Relaxed structures from a DFT study of gaseous MoOBr2; name: dibromooxomolybdenum

They can include metastable forms and fragments. An ion may have rearranged or come apart. Learned potentials proposed many of the starting structures.

The cation of MoOBr2 (2 Br, 1 Mo and 1 O atoms, charge +1, doublet), relaxed in ωB97X-D3(BJ):
4
pbc="F F F"
Mo -0.125 -0.133 0.442
O 0.365 -1.648 0.156
Br -1.882 0.44 -0.936
Br 1.643 1.342 0.337

The anion of MoOBr2 (2 Br, 1 Mo and 1 O atoms, charge -1, doublet), relaxed in ωB97X-D3(BJ):
4
pbc="F F F"
Mo -0.062 0.16 -0.039
O -0.639 1.666 -0.408
Br -1.114 -1.806 -1.131
Br 1.816 -0.021 1.577
